Relaxed structures: amorphous Al57Y33Hf10 oxynitride with 41% N

A learned potential made each cell by melting and quenching, and DFT then relaxed it at 0 K.

A cell of the glass, with its volume free (Al24Hf4N22O32Y14), relaxed in r2SCAN+rVV10:
96
Lattice="10.6827 0 0 0 10.6827 0 0 0 10.6827" pbc="T T T"
O 5.312 4.102 0.114
O 7.975 3.831 0.204
Al 4.286 5.553 0.173
O 7.244 1.152 0.434
Al 0.759 1.679 0.469
O 2.197 2.753 0.572
Al 0.633 8.826 0.601
Al 5.568 0.084 0.766
Al 3.584 8.434 0.808
N 1.058 10.612 0.76
Al 6.479 2.82 0.87
Y 1.191 4.76 0.972
N 4.847 7.094 1.014
N 4.893 1.768 1.059
O 9.619 8.804 1.182
Al 6.651 7.603 1.298
N 10.182 2.61 1.481
O 6.678 9.517 1.71
Y 8.77 0.202 1.816
O 3.333 4.797 1.848
N 1.921 8.09 1.814
N 4.072 9.905 1.771
Hf 3.585 2.734 2.16
Y 8.64 4.566 2.408
N 7.943 6.828 2.384
O 6.87 3.396 2.479
Hf 1.96 10.198 2.525
O 0.045 5.653 2.609
Y 3.553 6.644 2.993
Al 5.365 9.55 3.024
Y 9.888 7.776 3.139
N 2.542 1.392 3.313
O 7.351 0.986 3.601
N 10.661 10.476 3.596
Y 0.318 2.13 3.671
N 5.431 7.866 3.744
Al 6.352 2.531 3.837
O 4.669 3.202 3.833
Al 7.075 7.131 3.956
O 1.905 4.192 4.312
Al 0.315 4.989 4.294
N 9.618 3.787 4.454
O 7.029 5.533 4.669
N 5.098 10.455 4.658
Al 3.451 0.65 4.814
O 8.335 8.046 4.924
O 0.043 6.56 5.044
O 3.061 7.268 5.017
Al 3.382 3.569 5.051
Al 6.759 0.458 5.24
O 2.362 9.907 5.162
Al 0.536 10.486 5.414
Hf 4.513 8.518 5.522
O 6.469 2.292 5.599
N 3.496 1.997 6.033
Al 5.939 5.424 6.024
N 0.505 1.477 6.308
N 4.413 4.484 6.296
Y 8.806 6.061 6.279
Y 1.364 7.7 6.268
O 5.659 7.109 6.437
Y 9.233 2.713 6.502
Al 8.691 9.069 6.49
N 10.539 9.298 6.612
N 7.736 10.635 6.644
Al 5.096 2.686 6.719
O 10.228 4.563 7.149
O 7.215 4.837 7.093
Al 2.1 1.871 7.21
O 4.428 9.112 7.458
Al 3.466 5.116 7.761
N 1.95 6.187 7.816
N 8.249 7.728 7.772
O 2.327 3.567 8.144
Al 0.836 4.708 8.293
N 5.578 2.419 8.416
Y 5.902 7.719 8.52
N 2.562 0.629 8.552
O 8.434 2.662 8.641
Y 0.322 10.568 8.592
Y 7.21 0.773 8.733
Al 3.742 9.971 8.8
O 4.755 5.744 8.896
Y 6.738 4.214 9.048
Al 1.989 7.196 9.354
O 8.921 10.121 9.444
O 0.008 1.849 9.568
N 0.438 8.129 9.597
Hf 9.01 8.184 9.597
Y 3.81 2.192 9.705
O 3.209 8.508 9.726
O 5.283 10.321 9.712
O 10.632 4.544 9.844
Al 9.48 3.092 10.126
O 7.238 7.512 10.315
O 2.556 5.885 10.392

A cell of the glass, with its volume free (Al24Hf4N22O32Y14), relaxed in r2SCAN+rVV10:
96
Lattice="10.6565 0 0 0 10.6565 0 0 0 10.6565" pbc="T T T"
O 2.575 0.238 0.141
O 3.811 3.394 0.082
Al 7.246 5.714 0.167
Al 9.906 5.738 0.257
O 8.748 7.204 0.3
N 5.318 0.636 0.567
N 6.025 7.05 0.638
O 0.88 5.184 0.673
O 7.813 9.528 0.724
Y 10.078 8.909 0.845
N 8.36 1.566 0.918
Al 7.765 3.293 0.94
O 3.75 8.681 0.888
O 0.617 2.116 0.979
Al 4.149 6.967 1.047
Al 4.832 2.428 1.17
N 8.601 4.917 1.363
Al 3.786 10.372 1.355
Al 7.008 0.387 1.458
Al 9.889 1.457 1.939
O 6.319 3.053 1.921
Y 2.055 3.842 1.993
O 1.005 8.126 2.013
O 10.227 10.449 2.418
N 3.221 6.05 2.461
Y 7.059 8.143 2.467
O 3.932 2.668 2.718
Al 1.457 6.712 2.918
Al 9.101 5.476 3.124
N 6.801 10.356 3.137
N 3.37 10.559 3.164
N 0.301 5.363 3.455
O 9.587 2.041 3.625
Y 1.254 9.645 3.689
N 8.51 7.149 3.808
O 1.702 2.935 3.912
Y 5.973 3.312 4.019
N 5.422 7.838 3.959
O 7.928 4.573 4.217
Hf 3.806 6.677 4.327
Hf 5.174 9.908 4.368
Hf 3.128 1.523 4.474
N 2.04 7.687 4.532
Y 8.408 0.265 4.693
Al 0.284 2.349 4.703
O 5.154 1.507 4.798
O 4.939 5.044 5.189
O 10.142 9.346 5.175
O 1.057 0.859 5.262
Al 0.585 5.086 5.265
Y 6.826 6.504 5.315
Al 9.449 7.74 5.293
Al 8.56 3.677 5.638
N 7.357 2.367 5.841
N 6.566 10.125 5.892
N 10.388 3.568 5.954
O 2.348 5.519 5.971
N 3.582 -0.001 6.071
O 3.329 2.884 6.275
N 10.516 6.513 6.288
Al 1.556 7.265 6.284
Al 6.073 1.151 6.357
Al 3.762 4.546 6.486
O 4.48 7.598 6.664
N 8.102 7.762 6.653
O 7.959 4.93 6.86
Al 3.539 9.115 7.006
Al 7.495 9.368 7.228
Y 0.391 10.304 7.157
O 8.9 10.5 7.308
N 1.842 8.575 7.504
Y 3.41 1.404 7.808
Hf 9.011 6.331 7.791
O 4.701 4.744 8.026
N 5.657 1.411 8.191
Y 6.897 3.343 8.196
Y 0.107 3.382 8.222
O 1.321 1.571 8.595
O 8.854 2.481 8.679
Y 5.15 7.21 8.692
O 4.092 9.586 8.716
O 1.989 4.521 8.824
N 6.798 9.327 8.956
O 7.289 6.541 9.094
O 9.808 5.124 9.239
Y 8.613 0.491 9.449
Al 5.48 10.603 9.375
Al 3.665 4.601 9.49
Y 2.185 8.822 9.84
N 0.005 10.234 9.799
Al 1.604 5.918 9.898
O 0.52 7.295 9.94
N 3.414 6.4 10.03
O 6.832 4.074 10.244
Al 1.083 0.991 10.324
Al 7.324 8.159 10.262

A cell of the glass, with its volume free (Al25Hf5N24O34Y15), relaxed in r2SCAN+rVV10:
103
Lattice="10.9433 0 0 0 10.9433 0 0 0 10.9433" pbc="T T T"
N 2.626 9.221 0.015
O 4.883 4.142 0.287
O 4.683 1.174 0.903
Y 6.347 5.906 0.908
O 8.297 6.866 0.885
Y 9.136 8.799 0.968
Al 9.275 5.368 1.073
O 4.647 7.481 1.062
Hf 1.127 10.241 1.138
Y 7.32 1.213 1.3
N 0.37 8.246 1.334
O 10.171 0.035 1.395
Al 4.582 2.84 1.498
O 7.885 4.361 1.613
O 0.238 2.777 1.672
Y 4.431 10.045 1.875
N 10.366 5.528 2.544
O 2.104 5.933 2.584
Al 0.625 6.987 2.616
N 3.15 3.17 2.67
O 6.444 10.493 2.709
N 1.933 0.021 2.782
N 5.914 2.748 2.899
Hf 1.118 4.104 3.018
Hf 10.405 1.171 3.127
N 8.479 1.793 3.107
Al 7.644 3.486 3.124
O 8.837 8.773 3.131
Y 3.897 7.012 3.328
Al 2.585 1.603 3.541
O 5.242 5.344 3.575
Al 7.225 9.188 3.648
O 6.204 7.804 3.726
Al 4.569 3.728 3.811
N 3.623 9.124 3.792
Al 1.789 9.549 4.101
N 0.986 2.239 4.218
N 0.758 7.988 4.212
Al 9.62 5.316 4.265
O 4.083 1.081 4.484
Y 6.561 1.148 4.505
Al 10.011 8.694 4.479
O 10.406 10.519 4.451
N 8.079 4.35 4.696
N 0.314 4.747 4.931
Y 6.717 6.176 5.08
O 9.066 6.838 5.086
O 7.667 10.103 5.14
Al 4.006 10.337 5.07
O 3.994 3.726 5.466
O 2.252 10.333 5.69
O 3.247 6.513 5.902
Hf 0.371 2.987 6.008
N 9.505 2.086 6.107
Y 1.035 6.533 6.054
O 6.467 2.422 6.326
Al 8.085 3.296 6.333
O 9.852 8.78 6.327
Hf 9.427 0.059 6.35
N 5.164 10.32 6.441
Al 4.021 5.059 6.628
Al 6.838 9.611 6.698
Y 4.246 1.856 6.793
Al 8.793 7.435 6.786
O 5.693 5.487 6.952
N 7.005 7.778 7.001
Al 1.617 0.221 7.209
N 1.896 2.049 7.217
Y 3.479 8.575 7.315
O 1.402 8.047 7.598
N 10.916 10.651 7.701
O 0.788 4.614 7.804
N 8.03 10.593 7.823
N 8.222 4.058 8.018
Al 10.797 8.75 7.997
N 3.697 4.242 8.235
Al 5.951 6.788 8.236
N 9.796 6.824 8.172
O 2.919 10.516 8.185
Al 2.046 3.453 8.376
O 4.941 1.658 8.862
Y 6.026 3.721 8.87
Al 8.439 5.687 9.002
N 4.314 7.352 8.965
Al 0.02 5.627 9.097
Y 6.557 0.225 9.308
Y 9.825 0.126 9.608
Al 8.934 3.273 9.55
N 6.715 5.865 9.62
O 10.278 2.213 9.817
O 10.717 8.988 9.835
Y 3.386 0.502 10.01
O 1.331 6.412 10.021
O 7.514 2.273 10.137
Y 3.34 5.381 10.126
O 1.888 3.482 10.16
N 9.666 4.883 10.248
O 5.144 9.89 10.445
Al 4.229 8.381 10.463
Al 1.145 8.044 10.618
O 1.326 0.835 10.738
Al 0.67 2.479 10.935
O 8.001 10.5 10.874

A cell of the glass, with its volume free (Al25Hf4N23O32Y14), relaxed in r2SCAN+rVV10:
98
Lattice="10.7158 0 0 0 10.7158 0 0 0 10.7158" pbc="T T T"
O 8.289 9.401 0.009
Y 10.545 10.405 0.155
Al 8.907 7.808 0.363
Al 3.224 9.832 0.43
O 7.399 3.45 0.507
O 1.222 5.158 0.487
Y 3.336 5.976 0.531
Y 5.998 8.683 0.546
Al 5.73 2.876 0.748
O 4.761 4.328 0.928
O 2.492 2.406 1.018
Y 6.673 5.548 1.346
N 1.685 10.029 1.309
Al 0.142 6.421 1.362
Y 0.344 3.268 1.554
O 7.644 7.46 1.62
O 4.551 9.94 1.61
Y 8.053 1.293 1.72
O 10.302 1.143 1.761
O 4.975 6.977 1.791
N 10.05 8.341 1.756
O 1.758 7.077 2.096
O 9.988 5.184 2.329
Al 1.021 8.714 2.322
O 7.24 10.032 2.43
N 5.827 2.172 2.454
Al 8.397 8.717 2.614
Y 3.567 3.099 2.812
N 8.644 2.74 3.318
Y 5.228 0.184 3.447
Y 3.595 7.477 3.441
Y 1.199 0.772 3.477
O 3.688 5.197 3.462
O 1.409 3.259 3.571
N 7.075 5.028 3.593
Al 8.974 4.546 3.671
Al 6.808 3.068 3.909
N 1.1 9.262 4.041
O 3.363 1.34 4.132
Al 5.319 5.173 4.247
O 8.679 8.388 4.298
Al 10.102 9.34 4.74
O 6.97 0.877 4.801
Al 8.676 1.685 4.847
O 3.989 9.281 4.803
N 9.96 0.428 4.981
O 5.355 3.523 5.024
Y 1.446 5.13 4.965
N 5.32 6.721 5.143
N 9.681 5.307 5.249
Y 7.788 6.7 5.331
O 2.405 7.067 5.338
Al 5.019 8.36 5.85
N 7.937 3.075 5.86
Hf 1.98 8.987 5.944
O 10.582 8.813 6.333
O 6.455 9.251 6.317
Y 3.23 2.122 6.383
N 3.067 4.569 6.438
Al 6.721 0.303 6.48
N 1.934 0.247 6.657
Al 4.313 5.978 6.7
Hf 6.36 3.26 7.003
Hf 9.503 4.069 6.972
Hf 10.314 0.345 7.08
N 10.555 2.383 7.145
N 5.384 1.392 7.273
O 8.2 0.434 7.421
O 5.675 5.139 7.514
N 4.576 7.749 7.517
O 7.622 7.132 7.609
N 0.427 5.26 7.988
Al 6.3 8.392 7.992
Al 2.248 4.679 8.084
Y 10.504 7.603 8.175
N 1.806 8.62 8.192
N 7.866 4.087 8.434
Al 2.105 10.45 8.435
Al 6.989 5.725 8.591
O 9.69 9.64 8.714
Al 0.642 2.475 8.818
N 2.417 2.964 8.759
Al 3.264 7.728 8.784
Al 5.129 0.569 8.967
O 3.079 5.964 9.042
O 0.718 0.697 9.108
N 6.279 9.832 9.113
Al 8.08 10.406 9.163
N 3.41 0.205 9.62
Al 8.461 3.008 9.833
Al 0.035 5.053 9.787
O 6.536 6.639 10.016
O 8.312 1.228 10.099
Al 3.193 2.042 10.13
O 5.081 2.027 10.102
N 10.247 3.303 10.085
N 9.947 6.609 10.317
O 3.692 8.191 10.45

A cell of the glass, with its volume free (Al25Hf5N23O34Y14), relaxed in r2SCAN+rVV10:
101
Lattice="10.7647 0 0 0 10.7647 0 0 0 10.7647" pbc="T T T"
Al 1.78 5.826 0.041
O 8.323 4.574 0.141
Al 7.002 5.787 0.219
O 3.539 6.253 0.253
N 7.975 7.359 0.372
Y 4.338 3.536 0.589
O 6.364 2.055 0.903
Al 1.006 8.475 0.898
O 3.172 1.835 1.076
N 0.081 2.157 1.091
N 1.489 10.199 1.113
N 0.471 5.354 1.213
Y 9.902 0.155 1.278
O 6.065 4.912 1.465
Al 5.732 8.667 1.587
N 4.605 10.101 1.828
Y 7.884 3.465 1.927
O 10.232 8.453 1.851
Al 1.675 1.571 2.019
Al 0.205 3.76 2.047
Al 3.601 6.599 1.985
Al 8.503 7.97 1.968
O 2.117 7.567 2.143
Y 6.231 0.575 2.564
O 3.807 4.898 2.697
N 5.122 7.305 2.739
N 7.393 9.227 2.702
O 1.703 3.248 2.873
Y 2.858 9.586 3.01
N 8.659 1.158 3.081
Y 0.221 6.583 3.119
O 8.713 6.655 3.091
Al 5.541 5.489 3.155
N 9.64 4.052 3.346
O 1.485 0.564 3.541
O 6.947 4.492 3.811
O 5.645 1.973 3.977
Al 2.741 4.107 4.008
Al 8.409 10.305 3.97
Hf 9.52 2.446 4.609
O 1.267 8.754 4.63
Hf 8.475 5.587 4.748
Y 5.855 8.316 4.729
O 4.198 10.259 4.764
Al 4.421 1.251 5.017
O 5.118 5.639 4.958
N 2.15 5.661 4.998
O 9.842 10.23 5.047
Al 0.849 10.48 4.965
O 7.034 10.215 5.085
N 3.475 2.852 5.194
O 10.204 6.561 5.299
O 0.541 2.69 5.376
Y 5.855 3.531 5.531
Al 1.821 7.432 5.599
O 7.513 7.149 5.752
O 3.588 7.839 5.865
O 7.927 2.041 5.998
O 9.266 4.121 5.965
Al 3.784 6.027 5.998
Al 2.029 2.206 6.14
N 1.822 0.361 6.434
Al 7.07 0.513 6.491
Y 0.466 4.891 6.569
N 5.272 1.07 6.711
Y 9.517 8.423 6.703
Y 3.811 9.915 6.977
N 6.978 4.682 7.201
O 1.06 7.218 7.19
O 1.855 3.32 7.546
Al 7.091 6.623 7.554
O 8.017 10.161 7.568
N 3.941 5.557 7.738
O 5.813 8.064 7.737
Hf 8.561 3.266 7.757
Al 0.782 0.402 7.995
N 10.088 1.572 8.23
O 0.168 9.511 8.169
Al 5.442 1.779 8.381
Al 5.56 4.711 8.39
N 8.58 7.369 8.373
Al 3.129 4.084 8.453
O 10.099 4.426 8.565
Al 1.316 8.237 8.629
Al 8.702 0.539 8.747
N 7.311 1.899 8.742
O 3.007 8.825 8.742
N 4.657 3.258 9.057
O 1.916 0.948 9.235
Hf 4.545 7.328 9.298
N 6.151 6.023 9.432
O 5.24 0.477 9.555
Hf 7.369 8.643 9.593
Y 0.644 2.725 9.711
O 2.249 4.314 9.979
Y 9.677 6.142 10.043
N 0.96 7.37 10.164
Al 6.781 1.003 10.309
N 8.191 10.526 10.394
N 5.495 8.553 10.525
Y 3.386 10.64 10.633

A cell of the glass, with its volume free (Al24Hf4N22O32Y14), relaxed in r2SCAN+rVV10:
96
Lattice="10.7906 0 0 0 10.7906 0 0 0 10.7906" pbc="T T T"
Al 5.29 3.678 0.019
N 6.916 4.671 0.018
N 8.395 1.361 0.124
N 1.544 1.549 0.519
Hf 10.622 7.855 0.529
Al 8.649 5.059 0.595
O 8.82 9.291 0.572
Y 2.66 5.921 0.911
O 5.092 7.079 1.026
Al 1.783 10.531 1.013
Y 10.195 2.363 1.108
O 6.376 10.02 1.087
O 3.537 10.315 1.123
N 4.336 3.05 1.417
N 1.42 4.265 1.459
Al 2.454 2.78 1.65
Al 7.799 9.35 2.026
N 0.869 7.132 2.08
Y 4.765 0.931 2.349
N 9.28 4.918 2.335
Al 0.333 5.362 2.414
Al 5.345 6.767 2.717
O 1.419 10.323 2.78
O 8.166 7.739 2.95
O 6.428 5.456 3.143
O 3.794 6.025 3.108
N 2.588 2.05 3.337
N 10.118 1.663 3.352
Y 4.662 3.978 3.446
Al 8.122 5.941 3.429
Al 1.026 1.091 3.724
N 7.784 10.247 3.661
Al 0.9 7.326 3.92
O 5.525 7.959 3.957
Al 2.504 9.828 4.116
O 4.181 10.333 4.11
N 5.354 2.034 4.251
Y 9.867 3.744 4.275
N 0.704 5.503 4.26
Al 8.8 0.913 4.4
O 2.368 8.138 4.545
Al 8.667 8.704 4.464
N 10.35 8.152 4.939
Hf 5.965 9.707 4.886
N 8.654 5.602 5.177
N 1.567 0.118 5.336
Y 3.975 6.911 5.317
Y 3.336 1.919 5.416
N 8.101 2.648 5.422
O 3.319 4.315 5.613
Al 6.395 1.992 5.717
O 0.725 3.091 5.748
Al 1.501 4.704 5.726
O 7.615 8.755 5.89
Al 0.104 9.674 5.859
N 9.485 0.089 5.972
Al 10.097 6.518 6.046
O 6.532 0.295 6.321
Al 7.815 4.422 6.317
O 5.061 8.726 6.51
O 6.35 5.246 6.949
Y 10.011 2.12 7.044
O 5.224 2.488 6.992
N 0.796 5.784 7.038
Al 8.052 10.52 7.072
Al 1.843 0.042 7.232
O 3.618 0.361 7.371
O 3.674 6.458 7.354
N 0.891 9.28 7.473
O 9.199 6.867 7.594
Y 7.171 7.389 7.57
O 8.74 3.907 7.788
Y 4.412 4.518 7.772
Al 4.533 9.693 7.86
Y 1.948 7.466 8.237
N 0.869 1.202 8.306
O 8.288 1.156 8.299
Al 4.802 1.557 8.481
O 8.214 9.458 8.51
O 3.365 2.575 8.946
Y 10.214 5.442 8.898
O 3.535 8.837 8.971
Y 10.451 10.206 9.068
O 5.529 10.678 9.066
O 6.156 7.567 9.483
Al 1.9 1.893 9.581
O 5.86 2.521 9.586
Hf 7.969 2.9 9.564
O 4.411 5.131 10.048
O 1.11 6.619 10.102
Hf 7.528 10.557 10.171
N 9.589 3.823 10.356
Al 5.882 6.161 10.456
O 9.194 6.565 10.617
Y 4.714 9.007 10.729
N 0.858 9.452 10.678
